Relaxed point defects in Zn2SiO4 (R-3)

Each is one defect in a periodic cell, named by the atoms that it adds and removes. Nearby atoms may have rearranged, and its site needn't be the most stable one. Unless it was free, the lattice is the bulk crystal's, which may come from another functional.

One O vacancy (O47Si12Zn24, charge +2), loosely relaxed in r2SCAN:
83
Lattice="6.9721 4.0253 -6.1916 -6.9721 4.0253 -6.1916 0 8.0506 6.1916" pbc="T T T"
O -2.273 6.706 -10.063
O 2.228 6.786 -10.021
Zn -1.673 5.725 -8.51
Zn 2.885 7.686 -8.455
Zn -1.468 10.658 -8.232
Zn 1.719 10.377 -7.064
Zn 1.089 5.474 -6.887
Zn -2.871 8.294 -6.945
O -2.18 6.471 -6.759
O -0.242 10.574 -6.772
O 2.313 7.035 -6.711
Zn 5.488 6.578 -5.731
O -2.314 4.096 -5.496
O -2.2 9.341 -5.451
O -2.165 11.931 -5.494
Zn -4.23 3.687 -5.437
Si -1.761 5.613 -5.44
Si 2.774 7.89 -5.392
O 4.414 8.057 -5.392
O 2.195 9.41 -5.444
Si -1.18 10.633 -5.418
Zn -1.579 13.79 -5.402
O -0.139 5.598 -5.308
O 4.721 4.936 -5.221
O -4.868 5.573 -5.225
O 0.348 13.593 -5.198
O -2.538 6.301 -4.089
O 2.271 7.144 -4.041
O -0.325 10.581 -4.048
O 2.527 4.122 -3.851
Si 4.153 4.217 -3.869
Zn 1.19 5.523 -3.876
Si -4.263 6.342 -3.936
O -4.627 7.909 -3.904
Zn 1.615 10.399 -3.885
Zn -3.104 9.1 -3.787
O 2.198 12.232 -3.808
Si 1.228 13.54 -3.824
O -0.24 2.513 -3.678
O 4.962 10.572 -3.653
O -4.479 10.866 -3.673
O -4.619 5.571 -2.555
O 4.709 4.985 -2.524
O 0.276 13.571 -2.486
Si -1.184 2.534 -2.358
O 4.625 8.233 -2.408
O -2.143 3.853 -2.32
Zn -1.625 5.717 -2.295
Zn 2.678 7.875 -2.297
Si 5.356 9.701 -2.333
Zn -1.11 10.655 -2.268
Si -4.113 11.81 -2.333
O -2.501 12.013 -2.35
O 0.307 5.585 -2.146
O -2.276 9.069 -2.088
O 2.013 9.677 -2.118
O -0.287 2.477 -0.984
O 4.99 10.498 -0.968
O -4.668 11.069 -0.999
Zn 1.652 2.262 -0.795
O 2.172 4.143 -0.805
Si 1.22 5.469 -0.799
O -2.219 6.754 -0.796
O 2.249 6.75 -0.77
O -4.445 8.112 -0.819
Si -2.826 8.274 -0.775
Zn -5.801 9.488 -0.766
Zn 4.167 12.255 -0.8
Si 1.625 10.452 -0.74
O 0.009 10.685 -0.717
O 2.266 11.954 -0.672
O 0.261 5.467 0.537
O -2.34 9.028 0.588
O 2.085 9.567 0.563
Zn -1.684 5.791 0.78
Zn 2.858 7.779 0.76
Zn -1.172 10.577 0.802
Zn 1.058 5.391 2.283
Zn -2.846 8.332 2.334
Zn 1.721 10.393 2.301
O 2.181 9.27 3.81
O -0.006 5.34 3.865
O -2.211 9.311 3.887

One O vacancy (O47Si12Zn24, charge +1, atomic moments summing to 0.5 μB), loosely relaxed in r2SCAN:
83
Lattice="6.9721 4.0253 -6.1916 -6.9721 4.0253 -6.1916 0 8.0506 6.1916" pbc="T T T"
O -2.298 6.704 -10.064
O 2.218 6.772 -10.018
Zn -1.168 10.653 -8.686
Zn -1.69 5.74 -8.507
Zn 2.881 7.677 -8.448
Zn 1.679 10.376 -7.068
Zn -2.872 8.335 -6.979
Zn 1.082 5.451 -6.891
O -0.279 10.599 -6.872
O -2.175 6.488 -6.753
O 2.268 7.028 -6.723
O -2.294 4.098 -5.494
O 4.429 8.009 -5.463
O -2.21 9.352 -5.473
O 2.215 9.393 -5.466
Si -1.197 10.651 -5.51
O -2.184 11.951 -5.487
Zn -4.203 3.68 -5.421
Si -1.759 5.624 -5.439
Si 2.803 7.864 -5.418
Zn -1.599 13.802 -5.412
O -0.136 5.6 -5.305
Zn 5.761 6.589 -5.27
O 4.665 4.964 -5.21
O -4.838 5.568 -5.24
O 0.337 13.596 -5.201
O -2.526 6.304 -4.081
O -0.331 10.589 -4.125
O 2.296 7.145 -4.048
O 2.493 4.098 -3.853
Si 4.122 4.22 -3.868
Zn 1.201 5.538 -3.877
Si -4.256 6.339 -3.943
O -4.602 7.911 -3.91
Zn 1.604 10.358 -3.898
Zn -3.091 9.119 -3.8
O 2.181 12.209 -3.823
Si 1.219 13.523 -3.83
O 4.938 10.557 -3.657
O -4.48 10.861 -3.664
O -0.271 2.497 -3.596
O -4.609 5.574 -2.558
O 4.665 5.001 -2.532
O 0.262 13.55 -2.493
Si -1.223 2.535 -2.26
O -2.159 3.871 -2.318
Zn -1.624 5.721 -2.283
Zn 2.78 7.848 -2.298
O 4.683 8.226 -2.343
Si 5.353 9.713 -2.317
Zn -1.094 10.665 -2.318
Si -4.112 11.804 -2.325
O -2.499 12.017 -2.35
O 0.307 5.587 -2.151
O -2.271 9.078 -2.09
O 1.986 9.634 -2.12
O 4.971 10.533 -0.967
O -4.646 11.061 -0.982
O -0.359 2.462 -0.873
Zn 1.583 2.273 -0.787
O 2.156 4.144 -0.801
Si 1.214 5.479 -0.798
O -2.199 6.773 -0.787
O 2.236 6.76 -0.772
O -4.441 8.107 -0.822
Si -2.821 8.285 -0.773
Zn -5.797 9.488 -0.763
Zn 4.159 12.31 -0.76
Si 1.607 10.428 -0.748
O -0.013 10.673 -0.726
O 2.25 11.929 -0.691
O 0.255 5.497 0.534
O -2.349 9.047 0.594
O 2.042 9.556 0.575
Zn -1.714 5.741 0.776
Zn 2.847 7.775 0.763
Zn -1.148 10.579 0.846
Zn 1.041 5.339 2.275
Zn -2.852 8.325 2.341
Zn 1.681 10.379 2.327
O 2.171 9.26 3.833
O 0.008 5.427 3.871
O -2.263 9.322 3.895

One interstitial Zn atom (O48Si12Zn25, charge +1, atomic moments summing to 0.7 μB), relaxed in r2SCAN:
85
Lattice="6.9721 4.0253 -6.1916 -6.9721 4.0253 -6.1916 0 8.0506 6.1916" pbc="T T T"
O -2.231 6.729 -10.066
O 2.258 6.782 -10.066
O -0.031 10.645 -10.065
Zn -1.642 5.776 -8.493
Zn 2.789 7.768 -8.494
Zn -1.151 10.609 -8.493
Zn 1.197 5.422 -7.005
Zn -2.876 8.329 -7.004
Zn 1.677 10.402 -7.004
O -2.024 6.56 -6.741
O 2.303 7.046 -6.742
O -0.281 10.549 -6.741
Zn -4.183 3.831 -5.402
O -2.284 4.244 -5.391
O 0.041 5.432 -5.446
Si -1.572 5.708 -5.419
Zn 5.746 6.54 -5.402
Si 2.815 7.86 -5.419
O 4.439 7.979 -5.394
O -2.29 9.325 -5.445
O 2.247 9.396 -5.445
Si -1.244 10.585 -5.419
O -2.157 11.933 -5.392
Zn -1.564 13.784 -5.402
O 4.619 4.958 -5.248
O -4.988 5.599 -5.248
O 0.369 13.596 -5.248
O -1.898 6.551 -4.045
O 2.25 7.157 -4.045
O -0.352 10.445 -4.045
O 2.499 4.052 -3.886
Si 4.124 4.217 -3.889
Zn 1.218 5.47 -3.909
Si -5.384 6.398 -3.888
O -4.714 7.888 -3.885
Zn -2.846 8.286 -3.908
Zn 1.626 10.398 -3.909
O 2.214 12.216 -3.884
Si 1.258 13.54 -3.888
O -0.312 2.541 -3.646
O 4.927 10.537 -3.646
O -4.618 11.077 -3.645
Zn 0.001 8.051 -2.833
O 4.614 5.036 -2.556
O -4.918 5.563 -2.556
O 0.302 13.555 -2.556
Si -1.267 2.542 -2.314
O -2.233 3.857 -2.321
Zn -1.667 5.667 -2.307
Zn 2.897 7.8 -2.306
O 4.747 8.216 -2.32
Si 5.404 9.71 -2.314
Zn -1.232 10.686 -2.307
Si -4.14 11.903 -2.313
O -2.518 12.081 -2.319
O 0.336 5.731 -2.149
O -2.181 8.922 -2.148
O 1.839 9.503 -2.149
O -0.373 2.5 -0.957
O 4.996 10.505 -0.956
O -4.626 11.152 -0.956
Zn 1.56 2.326 -0.794
O 2.145 4.183 -0.838
Si 1.248 5.538 -0.781
O -2.241 6.691 -0.759
O 2.298 6.792 -0.759
O -4.424 8.127 -0.836
Si -2.802 8.228 -0.78
Zn -5.74 9.562 -0.795
Si 1.552 10.389 -0.781
O -0.059 10.673 -0.758
O 2.277 11.844 -0.839
Zn 4.177 12.266 -0.795
O 0.293 5.565 0.543
O -2.3 9.041 0.544
O 2.006 9.549 0.544
Zn -1.667 5.696 0.807
Zn 2.873 7.787 0.807
Zn -1.208 10.673 0.808
Zn 1.176 5.486 2.293
Zn -2.812 8.316 2.293
Zn 1.634 10.354 2.293
O 0.049 5.466 3.861
O -2.263 9.299 3.862
O 2.212 9.388 3.862

One interstitial Si atom (O48Si13Zn24, charge +4), loosely relaxed in r2SCAN:
85
Lattice="6.9721 4.0253 -6.1916 -6.9721 4.0253 -6.1916 0 8.0506 6.1916" pbc="T T T"
O -2.354 6.722 -10.075
O 2.328 6.676 -10.075
O 0.03 10.754 -10.077
Zn -1.741 5.688 -8.536
Zn 2.917 7.722 -8.535
Zn -1.171 10.74 -8.536
Zn 1.175 5.363 -6.951
Zn -2.911 8.377 -6.952
Zn 1.742 10.41 -6.952
O -2.105 6.528 -6.787
O 2.374 6.986 -6.785
O -0.264 10.636 -6.786
O -2.379 4.167 -5.547
Si -1.65 5.647 -5.476
Si 2.907 7.822 -5.474
O 4.554 7.931 -5.545
Si -1.255 10.681 -5.475
O -2.173 12.053 -5.547
Zn -4.328 3.863 -5.394
O -0.026 5.347 -5.412
Zn 5.792 6.395 -5.395
O -2.324 9.424 -5.412
O 2.351 9.377 -5.412
Zn -1.46 13.892 -5.394
O 4.539 4.943 -5.217
O -4.956 5.676 -5.217
O 0.424 13.533 -5.215
O -2.013 6.399 -4.081
O 2.438 7.131 -4.079
O -0.423 10.62 -4.08
Zn 1.183 5.681 -3.902
Zn -2.641 8.211 -3.902
Zn 1.461 10.259 -3.902
Si 4.069 4.255 -3.821
Si -5.318 6.427 -3.822
Si 1.256 13.47 -3.82
O 2.422 4.147 -3.749
O -4.589 7.908 -3.749
O 2.173 12.098 -3.748
O -1.997 3.601 -2.685
O 4.855 8.546 -2.686
O -2.853 12.005 -2.686
O 4.604 5.089 -2.51
O -4.864 5.546 -2.511
O 0.265 13.517 -2.51
Zn -1.525 5.482 -2.43
Zn 2.99 8.014 -2.429
Zn -1.462 10.655 -2.429
Si -1.298 2.175 -2.322
Si 5.74 9.863 -2.321
Si -4.438 12.113 -2.322
O 2.165 1.608 -2.249
O -6.659 9.396 -2.245
O 4.498 13.146 -2.246
O 0.384 5.788 -2.098
O -2.147 8.847 -2.098
O 1.768 9.513 -2.099
O -0.381 2.261 -1.006
O 5.207 10.614 -1.004
O -4.823 11.277 -1.005
O -2.164 6.441 -0.857
O 2.473 6.981 -0.858
O -0.31 10.726 -0.857
Si 1.3 5.873 -0.782
Si -2.533 8.012 -0.781
Si 1.236 10.264 -0.783
Zn 1.529 2.57 -0.677
Zn -5.508 9.468 -0.673
Zn 3.984 12.113 -0.675
O 2.003 4.45 -0.419
O -4.118 8.118 -0.419
O 2.119 11.583 -0.417
O 0.36 6.414 0.62
O -1.594 8.549 0.621
O 1.233 9.182 0.62
Zn -1.662 5.611 0.813
Zn 2.943 7.833 0.812
Zn -1.277 10.712 0.815
Si -0.001 8.05 1.552
Zn 1.282 5.388 2.275
Zn -2.945 8.275 2.273
Zn 1.674 10.489 2.269
O -1.225 6.925 2.473
O 1.594 7.549 2.469
O -0.362 9.682 2.469

One interstitial Si atom (O48Si13Zn24, charge +3, atomic moments summing to 0.8 μB), relaxed in r2SCAN:
85
Lattice="6.9721 4.0253 -6.1916 -6.9721 4.0253 -6.1916 0 8.0506 6.1916" pbc="T T T"
O -2.324 6.717 -10.072
O 2.321 6.702 -10.073
O 0.008 10.733 -10.073
Zn -1.692 5.706 -8.527
Zn 2.879 7.756 -8.527
Zn -1.182 10.691 -8.527
Zn 1.185 5.412 -6.956
Zn -2.872 8.344 -6.956
Zn 1.694 10.394 -6.957
O -2.062 6.529 -6.779
O 2.352 7.022 -6.779
O -0.283 10.6 -6.779
O -2.355 4.194 -5.512
Si -1.623 5.666 -5.458
Si 2.88 7.836 -5.459
O 4.52 7.94 -5.515
Si -1.252 10.651 -5.459
O -2.164 12.018 -5.514
Zn -4.285 3.843 -5.402
O -0.006 5.366 -5.411
Zn 5.787 6.443 -5.403
O -2.318 9.398 -5.411
O 2.327 9.386 -5.412
Zn -1.499 13.864 -5.401
O 4.587 4.946 -5.217
O -4.98 5.631 -5.216
O 0.398 13.571 -5.216
O -1.99 6.441 -4.078
O 2.392 7.13 -4.079
O -0.396 10.583 -4.079
Zn 1.19 5.635 -3.893
Zn -2.687 8.23 -3.892
Zn 1.5 10.288 -3.892
O 2.459 4.139 -3.783
Si 4.099 4.242 -3.835
Si -5.346 6.407 -3.835
O -4.616 7.88 -3.782
O 2.162 12.134 -3.781
Si 1.252 13.502 -3.835
O -2.088 3.714 -2.577
O 4.801 8.41 -2.577
O -2.709 12.03 -2.576
O 4.626 5.054 -2.513
O -4.906 5.544 -2.514
O 0.285 13.554 -2.513
Zn -1.546 5.57 -2.398
Zn 2.924 7.949 -2.399
Zn -1.373 10.633 -2.399
O 2.196 1.522 -2.264
Si -1.303 2.315 -2.326
O -6.75 9.413 -2.263
Si 5.62 9.789 -2.326
Si -4.314 12.048 -2.327
O 4.558 13.214 -2.263
O 0.384 5.683 -2.101
O -2.237 8.903 -2.1
O 1.856 9.561 -2.099
O -0.38 2.36 -1.005
O 5.121 10.565 -1.003
O -4.736 11.226 -1.005
Si 1.308 5.725 -0.78
O -2.192 6.531 -0.841
O 2.415 6.908 -0.842
Si -2.661 8.08 -0.779
Si 1.356 10.341 -0.779
O -0.219 10.713 -0.842
Zn 1.55 2.476 -0.704
Zn -5.598 9.496 -0.704
Zn 4.053 12.176 -0.704
O 2.099 4.328 -0.536
O -4.266 8.097 -0.534
O 2.175 11.721 -0.532
O 0.369 6.111 0.615
O -1.855 8.7 0.618
O 1.484 9.332 0.619
Zn -1.665 5.616 0.776
Zn 2.942 7.816 0.777
Zn -1.272 10.715 0.776
Si 0.002 8.06 1.552
Zn 1.266 5.379 2.305
Zn -2.945 8.286 2.306
Zn 1.68 10.486 2.307
O -1.472 6.779 2.47
O 1.838 7.411 2.469
O -0.362 9.962 2.469

O in place of one Zn atom (O49Si12Zn23, charge -2), loosely relaxed in r2SCAN:
84
Lattice="6.9721 4.0253 -6.1916 -6.9721 4.0253 -6.1916 0 8.0506 6.1916" pbc="T T T"
O -2.362 6.626 -10.147
O 2.313 6.76 -10.052
Zn -1.71 5.784 -8.536
Zn 2.826 7.799 -8.505
Zn 1.712 10.386 -7.06
Zn 1.182 5.414 -7.017
Zn -2.833 8.402 -7.03
O -0.423 10.185 -6.895
O -2.032 6.538 -6.76
O 2.275 7.051 -6.779
O 0.075 11.562 -6.31
O 0.032 5.423 -5.462
O 4.42 7.982 -5.491
O 2.206 9.386 -5.468
Si -1.243 10.637 -5.468
Zn -1.604 13.733 -5.483
Zn -4.18 3.788 -5.434
O -2.269 4.199 -5.432
Si -1.586 5.682 -5.444
Si 2.8 7.858 -5.448
O -2.328 9.366 -5.443
O -2.26 11.923 -5.387
O 4.58 4.917 -5.252
O -4.911 5.574 -5.257
Zn 5.694 6.511 -5.214
O 0.344 13.806 -5.232
O -1.922 6.496 -4.076
O 2.283 7.133 -4.089
O -0.419 10.409 -4.054
O 2.41 4.015 -3.996
O -6.89 6.817 -3.994
Si 4.047 4.151 -3.905
Zn 1.209 5.521 -3.906
Si -5.351 6.431 -3.926
O -4.575 7.877 -3.869
Zn -2.701 8.293 -3.907
Zn 1.52 10.345 -3.91
O 2.119 12.214 -3.92
Si 1.23 13.584 -3.894
O 4.919 10.588 -3.698
O -4.654 11.056 -3.661
O -0.338 2.474 -3.629
O 4.526 4.901 -2.593
O -4.904 5.557 -2.596
O 0.272 13.607 -2.562
O 4.749 8.269 -2.377
Si 5.39 9.714 -2.367
Si -1.294 2.529 -2.293
O -2.203 3.885 -2.34
Zn -1.588 5.721 -2.328
Zn 2.96 7.784 -2.346
Zn -1.241 10.626 -2.327
Si -4.168 11.857 -2.323
O -2.543 12.053 -2.312
O 0.344 5.53 -2.165
O 1.928 9.543 -2.174
O -2.219 8.953 -2.136
O 5.004 10.541 -1
O -4.638 11.087 -0.968
O -0.441 2.428 -0.918
Zn 1.5 2.311 -0.765
O 2.156 4.139 -0.773
Si 1.243 5.483 -0.805
O -2.209 6.698 -0.772
O 2.248 6.769 -0.828
O -4.393 8.116 -0.826
Si -2.782 8.234 -0.796
Zn -5.81 9.459 -0.811
Si 1.565 10.369 -0.825
O -0.05 10.665 -0.786
O 2.263 11.848 -0.841
Zn 4.17 12.268 -0.803
O 0.3 5.568 0.529
O 1.967 9.523 0.52
O -2.297 9.033 0.55
Zn -1.652 5.677 0.802
Zn 2.798 7.722 0.765
Zn -1.177 10.642 0.796
Zn 1.181 5.356 2.28
Zn -2.896 8.311 2.28
Zn 1.618 10.306 2.288
O 0.055 5.626 3.807
O -2.348 9.328 3.844
O 2.161 9.342 3.879

O in place of one Zn atom (O49Si12Zn23, charge -4), loosely relaxed in r2SCAN:
84
Lattice="6.9721 4.0253 -6.1916 -6.9721 4.0253 -6.1916 0 8.0506 6.1916" pbc="T T T"
O -2.234 6.786 -10.066
O 2.248 6.775 -10.052
O 0.667 9.96 -8.876
Zn -1.859 5.676 -8.534
Zn 3.144 7.571 -8.463
Zn 1.105 5.363 -7.088
Zn -2.997 8.378 -7.063
Zn 1.35 10.36 -7.074
O 2.105 7.016 -6.893
O -2.029 6.586 -6.782
O -0.458 10.938 -6.683
O 4.174 8.12 -5.807
Si 2.642 7.872 -5.588
O 0.008 5.334 -5.493
Si -1.587 5.726 -5.455
O 1.829 9.304 -5.529
O -2.344 9.384 -5.493
Zn -4.301 3.904 -5.448
O -2.353 4.278 -5.408
Si -1.377 10.718 -5.407
Zn -1.636 13.817 -5.426
O 0.327 13.682 -5.272
O 4.578 5.007 -5.249
O -2.344 12.022 -5.211
O -5.082 5.61 -5.048
O 2.236 7.131 -4.176
O -1.781 6.605 -4.111
O -0.469 10.502 -4.051
Zn 1.475 10.373 -3.968
O 2.453 4.071 -3.854
Si 4.089 4.278 -3.921
Zn 1.149 5.523 -3.903
Zn -2.741 8.307 -3.932
O 2.125 12.206 -3.917
Si 1.205 13.563 -3.906
O -4.586 7.796 -3.702
O 4.917 10.503 -3.694
O -4.574 10.873 -3.621
Si -4.953 6.209 -3.543
Zn 5.884 6.729 -3.015
O 4.572 5.122 -2.594
O -3.844 5.481 -2.611
O 0.196 13.526 -2.619
Zn 2.862 7.867 -2.485
Si -1.097 2.323 -2.407
O -1.882 3.738 -2.378
O 4.737 8.23 -2.383
Zn -1.757 5.701 -2.284
Si 5.383 9.725 -2.333
Zn -1.203 10.456 -2.282
Si -4.095 11.791 -2.344
O 0.327 5.709 -2.155
O 1.924 9.596 -2.216
O -2.454 11.884 -2.19
O -2.317 8.88 -2.119
O -0.131 1.976 -1.214
O 4.906 10.516 -0.986
O -4.672 11.124 -0.96
O 2.417 6.84 -0.919
Si 1.251 5.694 -0.812
O -4.474 7.978 -0.762
Si -2.842 8.142 -0.756
Zn -5.723 9.471 -0.802
Si 1.605 10.391 -0.821
O -0.019 10.631 -0.772
O 2.286 11.87 -0.844
Zn 4.231 12.379 -0.768
O 2.011 4.258 -0.61
O -2.118 6.71 -0.638
Zn 0.643 2.868 0.216
O 0.412 6.07 0.525
O -2.442 9.096 0.525
O 2.057 9.556 0.499
Zn -1.281 10.689 0.727
Zn 2.685 7.711 0.83
Zn -1.472 5.349 0.851
O -0.314 3.766 1.64
Zn 1.056 5.209 2.237
Zn -2.87 8.221 2.223
O -0.289 10.314 2.345
Zn 1.668 10.323 2.343
O 2.506 9.308 3.667
O -2.335 9.268 3.758
O 0.033 5.576 3.903

O in place of one Zn atom (O49Si12Zn23, charge -1, atomic moments summing to 0.9 μB), loosely relaxed in r2SCAN:
84
Lattice="6.9721 4.0253 -6.1916 -6.9721 4.0253 -6.1916 0 8.0506 6.1916" pbc="T T T"
O -2.359 6.66 -10.129
O 2.28 6.723 -10.112
O 0.054 10.748 -10.12
Zn -1.692 5.798 -8.537
Zn 2.821 7.694 -8.539
Zn 2.204 10.393 -7.142
Zn 1.168 5.402 -7.026
Zn -2.902 8.32 -7.038
O -2.029 6.537 -6.756
O 2.289 7.017 -6.785
O -0.634 10.291 -6.794
O 0.367 11.213 -6.785
O 0.033 5.433 -5.461
Si 2.795 7.837 -5.458
O 4.414 7.991 -5.478
O 2.184 9.364 -5.512
Zn -1.624 13.794 -5.472
Zn -4.17 3.818 -5.43
O -2.264 4.2 -5.435
Si -1.583 5.682 -5.439
O -2.467 9.297 -5.38
O -2.305 11.962 -5.405
O -4.907 5.596 -5.271
Si -1.506 10.58 -5.326
O 0.315 13.679 -5.266
O 4.572 4.944 -5.233
Zn 5.693 6.53 -5.195
O -1.921 6.485 -4.064
O 2.26 7.149 -4.09
O -0.447 10.51 -4.109
O 2.409 4.048 -3.978
O 2.135 12.171 -3.961
Si 4.044 4.186 -3.883
Zn 1.188 5.534 -3.893
Si -5.369 6.398 -3.916
Zn 1.525 10.317 -3.947
Si 1.219 13.527 -3.929
O -4.632 7.864 -3.799
Zn -2.762 8.212 -3.804
O 4.933 10.574 -3.684
O -4.661 11.069 -3.665
O -0.315 2.501 -3.603
O 4.512 4.924 -2.556
O -4.82 5.499 -2.637
O 0.273 13.559 -2.589
Zn 2.938 7.774 -2.351
O -2.532 12.064 -2.357
Si -1.288 2.533 -2.283
O -2.217 3.875 -2.335
Zn -1.605 5.696 -2.316
O 4.722 8.273 -2.307
Si 5.38 9.711 -2.342
Zn -1.203 10.673 -2.304
Si -4.159 11.89 -2.34
O 1.881 9.544 -2.194
O 0.321 5.557 -2.15
O -2.113 8.952 -2.122
O 5.023 10.577 -0.994
O -4.625 11.135 -0.976
O -0.454 2.432 -0.899
O 2.286 11.865 -0.878
Zn 1.476 2.296 -0.777
O 2.114 4.134 -0.759
Si 1.224 5.491 -0.796
O -2.316 6.683 -0.771
O 2.245 6.765 -0.818
O -4.321 8.249 -0.789
Si -2.703 8.294 -0.764
Zn -5.776 9.545 -0.816
Si 1.571 10.401 -0.848
O -0.036 10.729 -0.78
Zn 4.183 12.305 -0.79
O 0.285 5.589 0.544
O 1.965 9.569 0.508
O -2.176 9.021 0.589
Zn -1.655 5.678 0.811
Zn 2.699 7.778 0.757
Zn -1.13 10.679 0.826
Zn 1.169 5.377 2.29
Zn -2.881 8.3 2.293
Zn 1.625 10.345 2.287
O 0.047 5.575 3.836
O -2.347 9.338 3.837
O 2.181 9.373 3.863

O in place of one Zn atom (O49Si12Zn23, charge -3, atomic moments summing to 0.9 μB), loosely relaxed in r2SCAN:
84
Lattice="6.9721 4.0253 -6.1916 -6.9721 4.0253 -6.1916 0 8.0506 6.1916" pbc="T T T"
O -2.256 6.771 -10.063
O 2.243 6.779 -10.082
O 0.652 9.994 -8.92
Zn -1.834 5.683 -8.533
Zn 3.136 7.564 -8.513
Zn 1.14 5.415 -7.069
Zn 1.414 10.316 -7.088
Zn -3.022 8.326 -7.042
O 2.247 7.019 -6.853
O -2.037 6.582 -6.789
O -0.45 10.798 -6.725
O 4.35 8.058 -5.662
Zn -4.275 3.875 -5.485
O 0.015 5.397 -5.486
Si -1.592 5.734 -5.46
Si 2.778 7.858 -5.537
O 2.016 9.324 -5.535
O -2.387 9.383 -5.496
O -2.337 4.275 -5.419
Si -1.366 10.674 -5.428
Zn -1.64 13.835 -5.426
O -2.291 12.011 -5.268
O 0.319 13.665 -5.273
O 4.559 5.004 -5.226
O -5.036 5.592 -5.065
O -1.841 6.611 -4.121
O 2.283 7.132 -4.149
O -0.449 10.455 -4.081
Zn 1.498 10.349 -3.98
Si 4.064 4.262 -3.912
Zn 1.16 5.54 -3.898
Zn -2.777 8.329 -3.934
O 2.112 12.2 -3.925
Si 1.201 13.561 -3.907
O 2.428 4.068 -3.835
O -4.651 7.814 -3.766
O 4.92 10.534 -3.685
O -4.577 10.905 -3.654
Si -4.961 6.212 -3.567
Zn 5.82 6.648 -2.742
O 4.537 5.084 -2.563
O -3.89 5.507 -2.581
O 0.215 13.559 -2.601
Si -1.123 2.341 -2.409
O -1.9 3.763 -2.375
Zn 2.832 7.865 -2.433
O 4.714 8.237 -2.362
Si -4.097 11.811 -2.363
Zn -1.759 5.717 -2.316
Si 5.375 9.726 -2.337
Zn -1.186 10.477 -2.305
O 0.308 5.716 -2.152
O 1.934 9.609 -2.209
O -2.457 11.897 -2.235
O -2.344 8.919 -2.139
O -0.182 1.968 -1.205
O 4.945 10.538 -0.995
O -4.663 11.106 -0.993
O 2.358 6.831 -0.873
Si 1.219 5.661 -0.806
O -4.496 7.994 -0.797
Si -2.871 8.183 -0.779
Zn -5.746 9.482 -0.805
Si 1.609 10.415 -0.82
O -0.017 10.641 -0.782
O 2.288 11.894 -0.841
Zn 4.237 12.399 -0.756
O -2.146 6.746 -0.679
O 1.987 4.231 -0.609
Zn 0.721 2.8 0.159
O 0.349 5.951 0.545
O -2.459 9.109 0.513
O 2.064 9.576 0.501
Zn -1.271 10.688 0.717
Zn -1.566 5.55 0.805
Zn 2.742 7.756 0.814
O -0.378 3.552 1.662
Zn -2.897 8.255 2.227
Zn 1.111 5.317 2.257
O -0.307 10.321 2.352
Zn 1.651 10.321 2.35
O 2.468 9.318 3.696
O -2.37 9.297 3.758
O 0.026 5.508 3.866

O in place of one Zn atom (O49Si12Zn23, charge +1, atomic moments summing to 0.9 μB), loosely relaxed in r2SCAN:
84
Lattice="6.9721 4.0253 -6.1916 -6.9721 4.0253 -6.1916 0 8.0506 6.1916" pbc="T T T"
O 0.018 10.61 -10.231
O 2.292 6.723 -10.072
O -2.239 6.784 -10.03
Zn -1.648 5.756 -8.493
Zn 2.807 7.739 -8.506
O -1.126 11.078 -8.064
Zn 1.759 10.398 -7.057
Zn 1.188 5.399 -7
Zn -2.856 8.341 -7.027
O -2.027 6.559 -6.751
O 2.325 7.006 -6.757
O -0.359 10.985 -6.756
O -2.23 4.19 -5.461
O 0.043 5.453 -5.45
O 2.106 9.346 -5.485
O -2.237 9.357 -5.473
Zn -4.117 3.783 -5.388
Si -1.576 5.687 -5.439
Zn 5.686 6.591 -5.385
Si 2.786 7.848 -5.436
O 4.405 8.042 -5.406
Si -1.365 10.714 -5.365
O -4.926 5.551 -5.25
O -2.299 12.02 -5.341
Zn -1.576 13.834 -5.342
O 4.576 4.994 -5.248
O 0.353 13.59 -5.23
O -1.955 6.483 -4.069
O 2.311 7.123 -4.054
O -0.345 10.594 -4.121
O 2.423 4.038 -3.988
Si 4.045 4.242 -3.906
Zn 1.176 5.525 -3.886
Si -5.358 6.37 -3.906
Zn -2.75 8.252 -3.917
Zn 1.6 10.307 -3.864
O 2.194 12.157 -3.887
Si 1.26 13.5 -3.879
O -4.651 7.842 -3.848
O -0.317 2.503 -3.663
O 4.888 10.424 -3.595
O -4.629 11.053 -3.631
O 4.314 5.099 -2.563
O -4.961 5.515 -2.562
O 0.303 13.546 -2.553
Si -1.27 2.534 -2.333
O -2.223 3.858 -2.343
Zn -1.593 5.69 -2.329
Zn 2.862 7.679 -2.302
Zn -1.213 10.6 -2.336
Si -4.114 11.881 -2.314
O -2.491 12.048 -2.348
O -2.278 8.967 -2.16
Si 5.516 9.785 -2.246
O 0.352 5.542 -2.128
O 2.085 9.506 -2.143
O 4.882 8.165 -1.978
O -0.394 2.478 -0.956
O 5.05 10.559 -0.918
O -4.587 11.141 -0.946
Zn 1.54 2.281 -0.783
Si 1.239 5.459 -0.764
O -2.252 6.685 -0.788
O -4.424 8.115 -0.778
Si -2.793 8.232 -0.8
Si 1.623 10.36 -0.819
O 0.001 10.592 -0.836
O 2.288 11.847 -0.839
Zn 4.16 12.314 -0.794
O 2.166 4.12 -0.731
O 2.269 6.735 -0.743
Zn -5.696 9.568 -0.743
O 0.295 5.534 0.575
O -2.27 8.996 0.552
O 2.012 9.561 0.551
Zn -1.642 5.724 0.784
Zn 2.735 7.779 0.813
Zn -1.141 10.62 0.751
Zn 1.237 5.416 2.291
Zn -2.842 8.281 2.288
Zn 1.619 10.333 2.305
O -2.252 9.273 3.834
O 0.124 5.523 3.877
O 2.224 9.366 3.864
